Relaxed structures from a DFT study of the CsCl-type RuAl(110) / 3.2 Cl atoms per nm² / CsCl-type RuAl(110) junction

They can include metastable forms and reference structures, such as a clean host or a free molecule. Learned potentials proposed many of the starting structures, and made any amorphous part.

The stack (48 Al, 2 Cl and 48 Ru atoms), relaxed in r2SCAN under constraints:
98
Lattice="7.3069 0 0 2.4356 8.6113 0 0 0 33" pbc="T T F"
Ru 3.653 0 6.5
Al 6.089 0.861 6.5
Ru 1.218 1.722 6.5
Al 3.653 2.583 6.5
Ru 6.089 3.445 6.5
Al 1.218 4.306 6.5
Ru 3.653 5.167 6.5
Al 6.089 6.028 6.5
Ru 8.525 6.889 6.5
Al 3.653 7.75 6.5
Ru 0 0 8.609
Al 2.436 0.861 8.609
Ru 4.871 1.722 8.609
Al 7.307 2.583 8.609
Ru 2.436 3.445 8.609
Al 4.871 4.306 8.609
Ru 7.307 5.167 8.609
Al 2.436 6.028 8.609
Ru 4.871 6.889 8.609
Al 7.307 7.75 8.609
Ru 3.664 0.001 10.688
Al 6.074 0.888 10.729
Ru 1.199 1.729 10.694
Al 3.658 2.584 10.693
Ru 6.094 3.445 10.709
Al 1.229 4.298 10.741
Ru 3.65 5.172 10.724
Al 6.082 6.031 10.704
Ru 8.536 6.886 10.685
Al 3.667 7.739 10.711
Al 2.397 0.816 12.659
Al 7.372 7.806 12.692
Ru 0.008 0.022 12.839
Al 7.323 2.609 12.817
Al 4.889 4.344 12.796
Ru 7.3 5.175 12.81
Al 2.428 6.023 12.819
Ru 4.834 1.797 12.91
Ru 2.506 3.409 12.859
Ru 4.909 6.883 12.908
Al 6.293 0.965 14.928
Ru 6.066 3.547 14.925
Al 8.489 4.34 14.907
Ru 3.611 5.119 14.906
Ru 8.362 6.84 14.926
Cl 6.051 7.266 14.934
Al 3.416 7.638 14.926
Cl 3.161 1.721 15.125
Ru 4.853 1.738 16.935
Ru 2.484 3.363 16.925
Ru 4.884 6.823 16.934
Al 7.309 2.556 17.04
Ru 7.279 5.118 17.015
Al 2.408 5.967 17.023
Ru 9.726 8.577 17.017
Al 4.861 4.284 17.055
Al 2.365 0.743 17.195
Al 7.355 7.739 17.177
Al 6.059 0.835 19.118
Al 3.64 2.539 19.116
Ru 6.08 3.396 19.141
Al 1.219 4.242 19.076
Ru 3.633 5.124 19.116
Al 6.066 5.979 19.126
Al 3.649 7.684 19.13
Ru 1.189 1.678 19.156
Ru 8.518 6.825 19.179
Ru 6.082 8.562 19.167
Ru 4.854 1.678 21.244
Ru 2.421 3.395 21.236
Al 4.854 4.267 21.24
Ru 7.303 5.114 21.227
Ru 4.862 6.844 21.245
Ru 9.727 8.562 21.236
Al 2.418 0.816 21.256
Al 7.289 2.539 21.255
Al 2.441 5.969 21.253
Al 7.295 7.701 21.264
Al 6.078 0.814 23.342
Ru 1.207 1.675 23.342
Al 3.642 2.536 23.342
Ru 6.078 3.397 23.342
Al 1.207 4.258 23.342
Ru 3.642 5.119 23.342
Al 6.078 5.98 23.342
Ru 8.514 6.842 23.342
Al 3.642 7.703 23.342
Ru 6.078 8.564 23.342
Al 2.424 0.814 25.451
Ru 4.86 1.675 25.451
Al 7.296 2.536 25.451
Ru 2.424 3.397 25.451
Al 4.86 4.258 25.451
Ru 7.296 5.119 25.451
Al 2.424 5.98 25.451
Ru 4.86 6.842 25.451
Al 7.296 7.703 25.451
Ru 2.424 8.564 25.451

The stack (48 Al, 2 Cl and 48 Ru atoms), relaxed in r2SCAN under constraints:
98
Lattice="7.3069 0 0 2.4356 8.6113 0 0 0 33" pbc="T T F"
Ru 3.653 0 6.5
Al 6.089 0.861 6.5
Ru 1.218 1.722 6.5
Al 3.653 2.583 6.5
Ru 6.089 3.445 6.5
Al 1.218 4.306 6.5
Ru 3.653 5.167 6.5
Al 6.089 6.028 6.5
Ru 8.525 6.889 6.5
Al 3.653 7.75 6.5
Ru 0 0 8.609
Al 2.436 0.861 8.609
Ru 4.871 1.722 8.609
Al 7.307 2.583 8.609
Ru 2.436 3.445 8.609
Al 4.871 4.306 8.609
Ru 7.307 5.167 8.609
Al 2.436 6.028 8.609
Ru 4.871 6.889 8.609
Al 7.307 7.75 8.609
Ru 3.654 0.001 10.696
Al 6.086 0.866 10.697
Ru 1.216 1.724 10.71
Al 3.651 2.59 10.71
Ru 6.092 3.444 10.715
Al 1.218 4.306 10.698
Ru 3.651 5.168 10.714
Al 6.092 6.022 10.71
Ru 8.527 6.889 10.71
Al 3.657 7.747 10.697
Ru 0.001 0.001 12.79
Al 2.415 0.88 12.808
Ru 4.865 1.717 12.806
Al 7.309 2.577 12.837
Ru 2.41 3.45 12.819
Al 4.872 4.307 12.81
Ru 7.334 5.164 12.819
Al 2.435 6.036 12.836
Ru 4.879 6.897 12.806
Al 7.329 7.733 12.808
Ru 3.654 0.001 14.82
Al 6.15 0.921 14.839
Al 3.594 7.694 14.839
Al 3.685 2.637 14.857
Al 6.059 5.977 14.856
Ru 6.087 3.442 14.96
Al 1.218 4.307 14.961
Ru 3.657 5.172 14.96
Ru 1.291 1.654 15.057
Ru 8.453 6.961 15.057
Ru 0 0.002 17.066
Cl 2.27 0.912 17.06
Al 7.171 2.653 17.066
Ru 2.45 3.352 17.066
Al 4.872 4.308 17.063
Ru 7.294 5.264 17.066
Al 2.573 5.963 17.065
Cl 7.472 7.703 17.059
Ru 1.301 1.651 19.077
Ru 8.443 6.967 19.076
Ru 6.087 3.443 19.173
Al 1.218 4.309 19.162
Ru 3.657 5.175 19.173
Ru 3.654 0.004 19.327
Al 6.159 0.924 19.285
Al 3.684 2.645 19.269
Al 6.06 5.973 19.268
Al 3.584 7.694 19.285
Ru 0.001 0.004 21.331
Al 2.408 0.889 21.336
Ru 4.86 1.712 21.317
Al 7.308 2.578 21.304
Ru 2.413 3.458 21.308
Al 4.872 4.31 21.332
Ru 7.331 5.162 21.308
Al 2.436 6.041 21.304
Ru 4.884 6.908 21.317
Al 7.336 7.731 21.336
Ru 3.655 0.005 23.416
Al 6.09 0.866 23.416
Ru 1.219 1.727 23.416
Al 3.655 2.588 23.416
Ru 6.09 3.45 23.416
Al 1.219 4.311 23.416
Ru 3.655 5.172 23.416
Al 6.09 6.033 23.416
Ru 8.526 6.894 23.416
Al 3.655 7.755 23.416
Ru 0.001 0.005 25.525
Al 2.437 0.866 25.525
Ru 4.873 1.727 25.525
Al 7.308 2.588 25.525
Ru 2.437 3.45 25.525
Al 4.873 4.311 25.525
Ru 7.308 5.172 25.525
Al 2.437 6.033 25.525
Ru 4.873 6.894 25.525
Al 7.308 7.755 25.525

The stack (49 Al, 2 Cl and 49 Ru atoms), relaxed in r2SCAN under constraints:
100
Lattice="7.3069 0 0 2.4356 8.6113 0 0 0 33" pbc="T T F"
Ru 3.653 0 6.5
Al 6.089 0.861 6.5
Ru 1.218 1.722 6.5
Al 3.653 2.583 6.5
Ru 6.089 3.445 6.5
Al 1.218 4.306 6.5
Ru 3.653 5.167 6.5
Al 6.089 6.028 6.5
Ru 8.525 6.889 6.5
Al 3.653 7.75 6.5
Ru 0 0 8.609
Al 2.436 0.861 8.609
Ru 4.871 1.722 8.609
Al 7.307 2.583 8.609
Ru 2.436 3.445 8.609
Al 4.871 4.306 8.609
Ru 7.307 5.167 8.609
Al 2.436 6.028 8.609
Ru 4.871 6.889 8.609
Al 7.307 7.75 8.609
Ru 3.647 0.002 10.709
Al 6.096 0.853 10.693
Ru 1.215 1.724 10.717
Al 3.653 2.584 10.698
Ru 6.093 3.442 10.72
Al 8.524 4.31 10.697
Ru 3.658 5.168 10.709
Al 6.086 6.033 10.699
Ru 8.529 6.889 10.706
Al 3.654 7.751 10.709
Al 2.422 0.869 12.848
Ru 4.884 1.706 12.78
Ru 2.433 3.453 12.798
Al 4.874 4.308 12.835
Ru 7.305 5.179 12.795
Al 2.449 6.022 12.826
Ru 4.874 6.899 12.815
Al 7.314 7.743 12.815
Ru 9.736 8.6 12.816
Al 7.321 2.579 12.867
Al 3.707 2.586 14.789
Al 8.479 4.336 14.843
Ru 3.62 0.018 14.932
Al 6.093 0.921 14.893
Al 6.042 6.001 14.892
Al 3.613 7.738 14.905
Ru 1.231 1.774 15.02
Ru 6.094 3.463 14.976
Ru 3.62 5.121 15.003
Ru 8.493 6.909 14.971
Ru 7.258 0.009 17.081
Cl 2.96 0.438 17.082
Ru 4.765 1.82 17.078
Al 7.197 2.541 17.086
Al 2.433 3.286 17.063
Al 4.984 4.33 17.084
Ru 7.396 5.181 17.079
Al 2.584 6.011 17.085
Ru 4.858 6.868 17.079
Cl 7.792 7.441 17.083
Ru 3.613 0.024 19.236
Ru 1.228 1.774 19.157
Ru 6.094 3.465 19.195
Ru 3.621 5.125 19.172
Ru 8.491 6.911 19.197
Al 3.611 7.74 19.25
Al 6.09 0.924 19.26
Al 8.478 4.337 19.306
Al 6.041 6.004 19.262
Al 3.706 2.591 19.359
Al 2.423 0.873 21.332
Al 7.316 2.587 21.317
Al 4.875 4.309 21.343
Al 2.445 6.028 21.347
Ru 4.87 6.9 21.342
Ru 9.738 8.608 21.341
Ru 4.881 1.711 21.368
Ru 2.431 3.456 21.353
Ru 7.305 5.185 21.357
Al 7.31 7.749 21.352
Ru 3.652 0.005 23.445
Al 6.088 0.867 23.445
Ru 1.217 1.728 23.445
Al 3.652 2.589 23.445
Ru 6.088 3.45 23.445
Al 8.523 4.311 23.445
Ru 3.652 5.172 23.445
Al 6.088 6.033 23.445
Ru 8.523 6.894 23.445
Al 3.652 7.756 23.445
Ru 7.306 0.005 25.555
Al 2.434 0.867 25.555
Ru 4.87 1.728 25.555
Al 7.306 2.589 25.555
Ru 2.434 3.45 25.555
Al 4.87 4.311 25.555
Ru 7.306 5.172 25.555
Al 2.434 6.033 25.555
Ru 4.87 6.894 25.555
Al 7.306 7.756 25.555

One of the parted halves (25 Al, 2 Cl and 24 Ru atoms), relaxed in r2SCAN with the first 20 atoms held:
51
Lattice="7.3069 0 0 2.4356 8.6113 0 0 0 33" pbc="T T F"
Ru 3.653 0 6.5
Al 6.089 0.861 6.5
Ru 1.218 1.722 6.5
Al 3.653 2.583 6.5
Ru 6.089 3.445 6.5
Al 1.218 4.306 6.5
Ru 3.653 5.167 6.5
Al 6.089 6.028 6.5
Ru 8.525 6.889 6.5
Al 3.653 7.75 6.5
Ru 0 0 8.609
Al 2.436 0.861 8.609
Ru 4.871 1.722 8.609
Al 7.307 2.583 8.609
Ru 2.436 3.445 8.609
Al 4.871 4.306 8.609
Ru 7.307 5.167 8.609
Al 2.436 6.028 8.609
Ru 4.871 6.889 8.609
Al 7.307 7.75 8.609
Ru 3.66 0.012 10.706
Al 6.09 0.868 10.722
Ru 1.219 1.723 10.736
Al 3.654 2.578 10.722
Ru 6.084 3.434 10.706
Al 8.522 4.299 10.696
Ru 3.651 5.167 10.694
Al 6.089 6.028 10.688
Ru 8.528 6.89 10.694
Al 3.657 7.759 10.696
Ru 0.014 0.015 12.839
Al 2.45 0.851 12.837
Al 7.294 2.596 12.836
Ru 2.423 3.431 12.839
Al 4.883 4.31 12.791
Ru 7.309 5.161 12.758
Al 2.436 6.03 12.81
Ru 4.87 6.897 12.759
Al 7.296 7.749 12.792
Ru 4.871 1.724 12.876
Al 1.264 4.406 14.827
Al 6.09 6.028 14.816
Al 3.608 7.653 14.828
Al 6.047 0.796 14.883
Al 3.697 2.652 14.885
Ru 3.698 5.167 14.884
Ru 8.481 6.892 14.886
Ru 6.15 3.54 14.955
Ru 6.029 8.516 14.958
Cl 3.064 1.484 16.72
Cl 6.68 1.964 16.718

One of the parted halves (24 Al and 25 Ru atoms), relaxed in r2SCAN with the first 20 atoms held:
49
Lattice="7.3069 0 0 2.4356 8.6113 0 0 0 33" pbc="T T F"
Ru 3.649 0.025 23.475
Al 6.085 0.886 23.475
Ru 1.213 1.748 23.475
Al 3.649 2.609 23.475
Ru 6.085 3.47 23.475
Al 8.52 4.331 23.475
Ru 3.649 5.192 23.475
Al 6.085 6.053 23.475
Ru 8.52 6.914 23.475
Al 3.649 7.775 23.475
Ru 7.303 0.025 25.585
Al 2.431 0.886 25.585
Ru 4.867 1.748 25.585
Al 7.303 2.609 25.585
Ru 2.431 3.47 25.585
Al 4.867 4.331 25.585
Ru 7.303 5.192 25.585
Al 2.431 6.053 25.585
Ru 4.867 6.914 25.585
Al 7.303 7.775 25.585
Al 2.364 0.896 17.14
Al 4.817 4.35 17.14
Ru 4.845 6.952 17.149
Ru 7.274 0.02 17.186
Ru 7.239 2.475 17.227
Ru 7.28 5.081 17.168
Al 2.426 6.016 17.211
Al 7.302 7.658 17.196
Ru 2.298 3.462 17.261
Ru 3.623 0.045 19.219
Ru 6.089 3.465 19.222
Al 6.083 6.065 19.24
Al 6.052 0.879 19.264
Ru 1.19 1.745 19.269
Al 3.635 2.613 19.28
Al 8.522 4.366 19.315
Ru 3.679 5.153 19.28
Ru 8.52 6.929 19.286
Al 3.652 7.739 19.272
Ru 4.874 1.76 21.343
Ru 0.015 0.037 21.36
Al 2.463 0.874 21.405
Al 7.295 2.613 21.391
Ru 2.418 3.455 21.38
Al 4.849 4.333 21.408
Ru 7.291 5.197 21.375
Al 2.435 6.052 21.379
Ru 4.871 6.909 21.378
Al 7.3 7.79 21.375

One of the parted halves (29 Al, 2 Cl and 29 Ru atoms), relaxed in r2SCAN with the first 20 atoms held:
60
Lattice="7.3069 0 0 2.4356 8.6113 0 0 0 33" pbc="T T F"
Ru 3.653 0 6.5
Al 6.089 0.861 6.5
Ru 1.218 1.722 6.5
Al 3.653 2.583 6.5
Ru 6.089 3.445 6.5
Al 1.218 4.306 6.5
Ru 3.653 5.167 6.5
Al 6.089 6.028 6.5
Ru 8.525 6.889 6.5
Al 3.653 7.75 6.5
Ru 0 0 8.609
Al 2.436 0.861 8.609
Ru 4.871 1.722 8.609
Al 7.307 2.583 8.609
Ru 2.436 3.445 8.609
Al 4.871 4.306 8.609
Ru 7.307 5.167 8.609
Al 2.436 6.028 8.609
Ru 4.871 6.889 8.609
Al 7.307 7.75 8.609
Ru 3.645 0.004 10.709
Al 6.074 0.864 10.709
Ru 1.215 1.727 10.717
Al 3.662 2.578 10.711
Ru 6.097 3.438 10.71
Al 1.219 4.309 10.714
Ru 3.66 5.162 10.713
Al 6.105 6.018 10.693
Ru 8.524 6.888 10.706
Al 3.641 7.757 10.686
Ru 7.296 0.012 12.799
Al 2.417 0.871 12.844
Al 7.304 2.587 12.849
Ru 2.449 3.427 12.823
Al 4.908 4.28 12.828
Ru 7.304 5.172 12.821
Al 2.418 6.034 12.807
Ru 4.869 6.883 12.757
Al 7.313 7.753 12.802
Ru 4.862 1.728 12.865
Al 3.676 7.73 14.799
Ru 3.687 0.028 14.932
Al 6.096 0.885 14.929
Al 1.28 4.33 14.878
Ru 3.666 5.148 14.861
Al 6.051 6.09 14.871
Ru 8.503 6.925 14.943
Ru 1.186 1.705 15.008
Al 3.68 2.608 14.982
Ru 6.159 3.519 15.035
Al 2.421 6.021 16.858
Al 2.622 0.97 16.953
Al 4.658 4.425 17.017
Ru 7.209 4.971 16.965
Ru 4.786 6.989 16.967
Al 7.221 7.571 16.988
Ru 2.674 8.603 16.967
Ru 2.279 3.498 17.053
Cl 7.813 3.42 18.633
Cl 8.34 8.558 18.73

One of the parted halves (20 Al and 20 Ru atoms), relaxed in r2SCAN with the first 20 atoms held:
40
Lattice="7.3069 0 0 2.4356 8.6113 0 0 0 33" pbc="T T F"
Ru 3.649 0.025 23.475
Al 6.085 0.886 23.475
Ru 1.213 1.748 23.475
Al 3.649 2.609 23.475
Ru 6.085 3.47 23.475
Al 8.52 4.331 23.475
Ru 3.649 5.192 23.475
Al 6.085 6.053 23.475
Ru 8.52 6.914 23.475
Al 3.649 7.775 23.475
Ru 7.303 0.025 25.585
Al 2.431 0.886 25.585
Ru 4.867 1.748 25.585
Al 7.303 2.609 25.585
Ru 2.431 3.47 25.585
Al 4.867 4.331 25.585
Ru 7.303 5.192 25.585
Al 2.431 6.053 25.585
Ru 4.867 6.914 25.585
Al 7.303 7.775 25.585
Ru 3.651 0.029 19.279
Al 6.087 0.891 19.306
Ru 1.217 1.751 19.278
Al 3.652 2.613 19.306
Ru 6.088 3.474 19.279
Al 8.523 4.335 19.305
Ru 3.652 5.196 19.278
Al 6.087 6.057 19.305
Ru 8.522 6.919 19.278
Al 3.651 7.779 19.306
Ru 7.304 0.028 21.389
Al 2.433 0.889 21.381
Ru 4.869 1.75 21.389
Al 7.304 2.611 21.38
Ru 2.433 3.472 21.39
Al 4.869 4.333 21.381
Ru 7.304 5.194 21.389
Al 2.433 6.056 21.381
Ru 4.869 6.917 21.389
Al 7.304 7.778 21.381

One of the parted halves (24 Al, 2 Cl and 24 Ru atoms), relaxed in r2SCAN with the first 20 atoms held:
50
Lattice="7.3069 0 0 2.4356 8.6113 0 0 0 33" pbc="T T F"
Ru 3.649 0.025 23.475
Al 6.085 0.886 23.475
Ru 1.213 1.748 23.475
Al 3.649 2.609 23.475
Ru 6.085 3.47 23.475
Al 8.52 4.331 23.475
Ru 3.649 5.192 23.475
Al 6.085 6.053 23.475
Ru 8.52 6.914 23.475
Al 3.649 7.775 23.475
Ru 7.303 0.025 25.585
Al 2.431 0.886 25.585
Ru 4.867 1.748 25.585
Al 7.303 2.609 25.585
Ru 2.431 3.47 25.585
Al 4.867 4.331 25.585
Ru 7.303 5.192 25.585
Al 2.431 6.053 25.585
Ru 4.867 6.914 25.585
Al 7.303 7.775 25.585
Cl 8.3 8.604 15.45
Cl 7.804 3.405 15.599
Ru 0.186 0.022 17.217
Ru 2.292 3.517 17.153
Al 4.683 4.448 17.206
Ru 7.223 5.022 17.203
Ru 4.794 7.004 17.227
Al 7.225 7.596 17.205
Al 2.567 0.966 17.259
Al 2.421 6.055 17.331
Ru 1.177 1.747 19.205
Al 3.668 2.637 19.224
Ru 6.144 3.525 19.194
Ru 3.683 0.053 19.274
Al 6.101 0.904 19.274
Al 1.259 4.366 19.302
Ru 3.658 5.181 19.339
Al 6.056 6.096 19.302
Ru 8.499 6.95 19.261
Al 3.667 7.769 19.372
Ru 4.854 1.749 21.333
Ru 7.295 0.029 21.393
Al 2.41 0.9 21.365
Al 7.296 2.605 21.373
Ru 2.435 3.454 21.369
Al 4.892 4.306 21.377
Ru 7.295 5.197 21.376
Al 2.415 6.056 21.39
Ru 4.868 6.915 21.414
Al 7.313 7.777 21.396

One of the parted halves (29 Al and 30 Ru atoms), relaxed in r2SCAN with the first 20 atoms held:
59
Lattice="7.3069 0 0 2.4356 8.6113 0 0 0 33" pbc="T T F"
Ru 3.653 0 6.5
Al 6.089 0.861 6.5
Ru 1.218 1.722 6.5
Al 3.653 2.583 6.5
Ru 6.089 3.445 6.5
Al 1.218 4.306 6.5
Ru 3.653 5.167 6.5
Al 6.089 6.028 6.5
Ru 8.525 6.889 6.5
Al 3.653 7.75 6.5
Ru 0 0 8.609
Al 2.436 0.861 8.609
Ru 4.871 1.722 8.609
Al 7.307 2.583 8.609
Ru 2.436 3.445 8.609
Al 4.871 4.306 8.609
Ru 7.307 5.167 8.609
Al 2.436 6.028 8.609
Ru 4.871 6.889 8.609
Al 7.307 7.75 8.609
Ru 3.661 0.003 10.702
Al 6.088 0.866 10.718
Ru 1.219 1.725 10.712
Al 3.662 2.585 10.707
Ru 6.093 3.444 10.704
Al 8.524 4.311 10.705
Ru 3.65 5.172 10.709
Al 6.089 6.031 10.701
Ru 8.525 6.896 10.716
Al 3.658 7.751 10.705
Ru 0.02 0.015 12.831
Al 2.47 0.844 12.798
Al 7.298 2.594 12.814
Ru 2.423 3.427 12.813
Al 4.857 4.308 12.797
Ru 7.294 5.178 12.812
Al 2.44 6.027 12.825
Ru 4.876 6.883 12.811
Al 7.301 7.768 12.831
Ru 4.878 1.738 12.85
Al 6.06 0.862 14.925
Ru 1.197 1.729 14.933
Al 3.65 2.591 14.919
Al 8.526 4.347 14.87
Ru 3.681 5.132 14.92
Al 6.086 6.043 14.945
Ru 8.526 6.909 14.916
Al 3.663 7.721 14.908
Ru 3.633 0.024 14.985
Ru 6.106 3.442 14.983
Ru 2.295 3.444 16.935
Ru 7.25 2.444 16.992
Ru 7.281 5.058 17.019
Al 2.425 5.995 16.985
Ru 4.845 6.932 17.04
Al 7.307 7.627 17.004
Ru 9.721 8.603 16.996
Al 2.372 0.881 17.057
Al 4.821 4.325 17.053

One of the parted halves (20 Al, 2 Cl and 19 Ru atoms), relaxed in r2SCAN with the first 20 atoms held:
41
Lattice="7.3069 0 0 2.4356 8.6113 0 0 0 33" pbc="T T F"
Ru 3.649 0.025 23.475
Al 6.085 0.886 23.475
Ru 1.213 1.748 23.475
Al 3.649 2.609 23.475
Ru 6.085 3.47 23.475
Al 8.52 4.331 23.475
Ru 3.649 5.192 23.475
Al 6.085 6.053 23.475
Ru 8.52 6.914 23.475
Al 3.649 7.775 23.475
Ru 7.303 0.025 25.585
Al 2.431 0.886 25.585
Ru 4.867 1.748 25.585
Al 7.303 2.609 25.585
Ru 2.431 3.47 25.585
Al 4.867 4.331 25.585
Ru 7.303 5.192 25.585
Al 2.431 6.053 25.585
Ru 4.867 6.914 25.585
Al 7.303 7.775 25.585
Cl 3.068 1.508 17.465
Cl 6.663 1.99 17.464
Al 6.034 0.829 19.301
Al 3.7 2.668 19.301
Ru 6.141 3.56 19.251
Ru 3.7 5.186 19.29
Ru 8.47 6.923 19.289
Ru 6.029 8.548 19.25
Al 1.267 4.44 19.351
Al 6.085 6.055 19.367
Al 3.597 7.669 19.351
Ru 7.316 0.04 21.341
Ru 4.867 1.748 21.329
Ru 2.418 3.456 21.341
Al 2.442 0.881 21.379
Al 7.292 2.615 21.38
Al 4.872 4.336 21.401
Ru 7.303 5.182 21.418
Al 2.431 6.054 21.377
Ru 4.867 6.925 21.418
Al 7.298 7.771 21.401

One of the parted halves (29 Al, 2 Cl and 29 Ru atoms, net moment 4.5 μB), relaxed in r2SCAN with the first 20 atoms held:
60
Lattice="7.3069 0 0 2.4356 8.6113 0 0 0 33" pbc="T T F"
Ru 3.653 0 6.5
Al 6.089 0.861 6.5
Ru 1.218 1.722 6.5
Al 3.653 2.583 6.5
Ru 6.089 3.445 6.5
Al 1.218 4.306 6.5
Ru 3.653 5.167 6.5
Al 6.089 6.028 6.5
Ru 8.525 6.889 6.5
Al 3.653 7.75 6.5
Ru 0 0 8.609
Al 2.436 0.861 8.609
Ru 4.871 1.722 8.609
Al 7.307 2.583 8.609
Ru 2.436 3.445 8.609
Al 4.871 4.306 8.609
Ru 7.307 5.167 8.609
Al 2.436 6.028 8.609
Ru 4.871 6.889 8.609
Al 7.307 7.75 8.609
Ru 3.646 0.003 10.71
Al 6.074 0.864 10.71
Ru 1.216 1.725 10.715
Al 3.664 2.577 10.711
Ru 6.096 3.439 10.711
Al 8.524 4.309 10.714
Ru 3.658 5.164 10.714
Al 6.103 6.018 10.694
Ru 8.523 6.887 10.708
Al 3.641 7.756 10.688
Ru 7.299 0.009 12.801
Al 2.423 0.869 12.844
Al 7.304 2.586 12.84
Ru 2.448 3.427 12.815
Al 4.902 4.283 12.828
Ru 7.301 5.173 12.821
Al 2.417 6.034 12.812
Ru 4.868 6.883 12.762
Al 7.314 7.753 12.806
Ru 4.867 1.729 12.867
Al 3.673 7.743 14.808
Ru 3.695 0.024 14.938
Al 6.11 0.885 14.933
Al 1.274 4.328 14.866
Ru 3.661 5.149 14.867
Al 6.047 6.086 14.873
Ru 1.198 1.718 14.98
Al 3.679 2.605 14.976
Ru 6.155 3.512 15.042
Ru 8.503 6.923 14.958
Al 2.597 0.953 16.936
Al 2.402 5.983 16.866
Ru 2.249 3.477 17.045
Al 4.634 4.395 17.022
Ru 7.188 4.947 16.966
Ru 4.765 6.968 16.968
Al 7.202 7.548 17.002
Ru 2.663 8.569 17
Cl 7.783 3.362 18.619
Cl 8.298 8.478 18.778
